Relaxed point defects in Nb2FeAl3 (P4332)

Each is one defect in a periodic cell, named by the atoms that it adds and removes. Nearby atoms may have rearranged, and its site needn't be the most stable one. Unless it was free, the lattice is the bulk crystal's, which may come from another functional.

One Nb vacancy (Al24Fe8Nb15, net moment 0.3 μB), relaxed in r2SCAN:
47
Lattice="-7.1287 -7.1287 0.0023 -7.1287 0.0023 -7.1287 0.0023 -7.1287 -7.1287" pbc="T T T"
Nb -14.224 -14.229 -14.227
Nb -12.553 -12.484 -12.506
Nb -8.855 -8.878 -12.482
Al -7.954 -6.219 -11.664
Al -11.464 -9.808 -11.595
Fe -6.249 -8.036 -11.573
Nb -7.147 -10.61 -10.736
Nb -10.713 -7.155 -10.689
Nb -3.641 -7.209 -10.62
Fe -9.716 -9.881 -9.865
Al -8.045 -8.059 -9.868
Al -11.469 -11.601 -9.819
Al -6.188 -6.283 -9.796
Nb -12.435 -8.883 -8.954
Nb -5.352 -8.875 -8.926
Nb -8.937 -5.318 -8.872
Al -8.952 -12.413 -8.819
Al -2.742 -8.055 -8.051
Al -9.865 -7.99 -8.057
Fe -4.393 -6.227 -8.087
Al -8.077 -9.821 -8.002
Fe -11.587 -6.224 -8.013
Al -8.07 -2.745 -8.036
Al -6.214 -11.628 -7.944
Al -6.218 -4.54 -7.943
Nb -10.667 -10.71 -7.158
Nb -7.148 -7.091 -7.082
Fe -8.052 -11.581 -6.288
Al -4.56 -7.918 -6.254
Al -2.702 -6.166 -6.282
Al -6.309 -9.804 -6.152
Al -11.649 -7.929 -6.215
Al -9.866 -6.066 -6.189
Al -6.285 -2.655 -6.196
Fe -8.102 -4.356 -6.146
Nb -8.886 -8.898 -5.307
Nb -5.396 -5.356 -5.345
Al -8.016 -6.161 -4.48
Al -2.582 -4.365 -4.453
Fe -6.24 -8.024 -4.445
Al -4.459 -2.614 -4.402
Nb -7.128 -10.664 -3.574
Al -8.003 -8.103 -2.74
Al -6.135 -6.312 -2.691
Fe -2.679 -2.649 -2.673
Al -4.381 -4.45 -2.612
Nb -3.547 -3.565 -0.05

One Fe vacancy (Al24Fe7Nb16, net moment 2.2 μB), relaxed in r2SCAN:
47
Lattice="-7.1287 -7.1287 0.0023 -7.1287 0.0023 -7.1287 0.0023 -7.1287 -7.1287" pbc="T T T"
Nb -14.247 -14.247 -14.247
Nb -12.478 -12.478 -12.478
Nb -8.854 -8.899 -12.514
Al -7.933 -6.229 -11.667
Fe -6.242 -8.031 -11.57
Al -9.673 -11.467 -11.51
Al -11.51 -9.673 -11.467
Nb -3.59 -7.133 -10.651
Al -8.089 -8.132 -9.926
Al -6.184 -6.289 -9.803
Al -11.467 -11.51 -9.673
Nb -8.899 -12.514 -8.854
Nb -12.514 -8.854 -8.899
Nb -5.335 -8.879 -8.946
Nb -8.946 -5.335 -8.879
Al -8.132 -9.926 -8.089
Al -9.926 -8.089 -8.132
Al -2.741 -8.035 -8.072
Fe -11.57 -6.242 -8.031
Fe -4.441 -6.239 -8.041
Al -8.072 -2.741 -8.035
Al -6.229 -11.667 -7.933
Al -6.24 -4.542 -7.937
Nb -7.125 -7.125 -7.125
Nb -10.651 -3.59 -7.133
Nb -3.571 -3.617 -7.088
Al -9.803 -6.184 -6.289
Al -2.675 -6.182 -6.291
Fe -8.031 -11.57 -6.242
Al -6.289 -9.803 -6.184
Al -11.667 -7.933 -6.229
Al -4.542 -7.937 -6.24
Fe -8.041 -4.441 -6.239
Al -6.291 -2.675 -6.182
Nb -5.352 -5.352 -5.352
Nb -8.879 -8.946 -5.335
Al -7.937 -6.24 -4.542
Fe -6.239 -8.041 -4.441
Al -2.597 -4.392 -4.441
Al -4.441 -2.597 -4.392
Nb -7.133 -10.651 -3.59
Nb -3.617 -7.088 -3.571
Nb -7.088 -3.571 -3.617
Al -8.035 -8.072 -2.741
Al -6.182 -6.291 -2.675
Fe -2.671 -2.671 -2.671
Al -4.392 -4.441 -2.597

One Al vacancy (Al23Fe8Nb16, net moment 0.5 μB), relaxed in r2SCAN:
47
Lattice="-7.1287 -7.1287 0.0023 -7.1287 0.0023 -7.1287 0.0023 -7.1287 -7.1287" pbc="T T T"
Nb -14.241 -14.237 -14.228
Nb -12.501 -12.515 -12.541
Nb -8.889 -8.962 -12.424
Fe -6.234 -8.03 -11.571
Al -7.936 -6.229 -11.648
Al -9.844 -11.612 -11.461
Al -11.643 -9.843 -11.403
Nb -7.172 -10.669 -10.717
Nb -10.727 -7.171 -10.661
Al -8 -8.05 -9.851
Al -6.068 -6.195 -9.869
Fe -9.852 -9.872 -9.726
Nb -5.315 -8.862 -8.936
Nb -12.465 -8.823 -8.901
Nb -8.915 -5.313 -8.876
Nb -8.91 -12.459 -8.845
Al -9.852 -8.018 -8.075
Al -2.736 -8.039 -8.065
Fe -4.371 -6.171 -8.092
Al -6.119 -4.435 -8.06
Al -8.059 -9.853 -8.017
Fe -11.579 -6.251 -8.034
Al -8.07 -2.741 -8.027
Al -6.233 -11.653 -7.949
Nb -10.634 -10.712 -7.137
Nb -7.077 -7.076 -7.12
Nb -10.664 -3.597 -7.132
Al -9.802 -6.169 -6.293
Al -2.667 -6.189 -6.284
Fe -8.033 -11.576 -6.241
Al -6.282 -9.81 -6.168
Al -11.648 -7.956 -6.231
Al -4.516 -7.971 -6.208
Fe -8.028 -4.443 -6.237
Al -6.299 -2.677 -6.179
Nb -5.361 -5.36 -5.39
Nb -8.871 -8.93 -5.324
Al -7.946 -6.232 -4.532
Al -2.613 -4.401 -4.45
Fe -6.237 -8.04 -4.432
Al -4.456 -2.621 -4.391
Nb -7.204 -10.644 -3.606
Nb -3.566 -0.071 -3.55
Al -8.027 -8.065 -2.725
Al -6.178 -6.28 -2.685
Fe -2.668 -2.671 -2.675
Al -4.38 -4.449 -2.592
